Relaxed point defects in ReGaSi (Fdd2)

Each is one defect in a periodic cell, named by the atoms that it adds and removes. Nearby atoms may have rearranged, and its site needn't be the most stable one. Unless it was free, the lattice is the bulk crystal's, which may come from another functional.

One interstitial H atom (Ga40HRe40Si40, charge +1), loosely relaxed in r2SCAN+rVV10:
121
Lattice="0 8.6939 8.0747 -9.2335 0 -8.0747 -4.6167 -4.347 12.112" pbc="T T T"
Ga -9.23 -0.003 -5.341
Re -6.921 0 -4.054
Ga -8.072 2.18 -3.323
Si -9.228 0.003 -2.671
Si -4.611 -0.011 -2.67
Re -5.754 2.142 -2.023
Ga -6.925 -0.011 -1.301
Ga -2.306 -0.005 -1.301
Ga -9.236 4.339 -1.289
Si -10.391 -2.174 -0.655
Si -8.08 2.162 -0.648
Si -3.454 2.161 -0.646
Re -9.234 0.002 -0.017
Re -4.613 -0.005 -0.009
Re -6.915 4.339 -0.023
Ga -10.391 2.173 0.71
Ga -5.768 2.164 0.722
Ga -8.078 6.519 0.723
Si -11.537 0.001 1.362
Si -6.923 -0.001 1.37
Si -2.306 -0.003 1.369
Si -9.234 4.346 1.373
Si -4.613 4.344 1.377
Re -10.392 -2.176 1.994
Re -8.084 2.177 1.999
Re -3.461 2.174 2.003
Re -5.772 6.516 2
Ga -9.231 -0.004 2.727
Ga -4.616 -0.001 2.733
Ga -6.925 4.346 2.743
Ga -2.308 4.351 2.728
Si -12.697 -2.174 3.378
Si -8.079 -2.171 3.382
Si -10.38 2.173 3.371
Si -5.77 2.174 3.385
Si -1.154 2.163 3.379
Si -8.081 6.52 3.388
Si -3.467 6.522 3.387
Re -11.535 -0.006 4.013
Re -6.927 0.006 4.02
Re -2.307 0.003 4.018
Re -9.238 4.347 4.022
Re -4.613 4.35 4.021
Ga -5.775 -2.166 4.75
Ga -8.08 2.177 4.748
Ga -10.392 -2.176 4.751
Ga -3.465 2.173 4.75
Ga -10.389 6.524 4.751
Ga -5.777 6.517 4.754
Si -9.232 0.002 5.396
Si -4.616 0.005 5.404
Si -6.927 4.349 5.409
Si -2.311 4.35 5.405
Si -11.55 4.358 5.391
Re -12.703 -2.17 6.04
Re -8.087 -2.163 6.044
Re -3.464 -2.164 6.036
Re -10.408 2.173 6.03
Re -5.78 2.176 6.039
Re -1.153 2.178 6.031
Re -8.088 6.52 6.04
Re -3.467 6.52 6.038
Ga -11.531 -0.018 6.765
Ga -6.929 0.007 6.771
Ga -2.305 0.003 6.767
Ga -9.239 4.344 6.768
Ga -4.619 4.347 6.77
Si -12.706 2.254 7.222
Si -10.382 -2.183 7.418
Si -5.783 -2.154 7.427
Si -8.081 2.174 7.424
Si -3.463 2.176 7.415
Si -5.771 6.519 7.424
Si -1.159 6.522 7.435
Re -9.249 0.001 8.077
Re -4.616 0.007 8.058
Re -11.561 4.335 8.052
Re -6.929 4.348 8.058
Re -2.307 4.347 8.057
H -12.523 1.168 8.641
Ga -8.079 -2.177 8.792
Ga -3.464 -2.17 8.783
Ga -10.381 2.192 8.794
Ga -5.774 2.178 8.784
Ga -8.081 6.523 8.786
Ga -3.467 6.517 8.792
Si -6.918 0.005 9.444
Si -9.226 4.356 9.444
Si -4.62 4.351 9.441
Si -11.448 -0.054 9.533
Re -5.777 -2.173 10.074
Re -12.7 2.183 10.114
Re -8.085 2.178 10.079
Re -3.468 2.177 10.07
Re -5.778 6.522 10.078
Re -1.157 6.519 10.075
Ga -9.202 -0.011 10.832
Ga -4.613 -0.001 10.798
Ga -2.31 4.348 10.802
Ga -11.538 4.353 10.814
Ga -6.926 4.35 10.807
Si -5.776 2.178 11.447
Si -10.378 2.176 11.467
Si -3.462 6.525 11.457
Re -4.614 -4.341 12.097
Re -6.913 0.006 12.097
Re -9.228 4.353 12.101
Re -4.62 4.358 12.092
Ga -3.464 2.168 12.749
Ga -5.772 -2.176 12.825
Ga -8.081 2.172 12.828
Si -4.609 -0.005 13.464
Si -11.542 4.347 13.484
Si -6.931 4.353 13.474
Re -5.757 2.177 14.11
Ga -9.232 4.345 14.845
Ga -4.649 4.397 14.836
Re -4.626 0.009 16.125
Re -6.923 4.348 16.131
Ga -5.778 2.184 16.867
Si -4.617 4.357 17.517
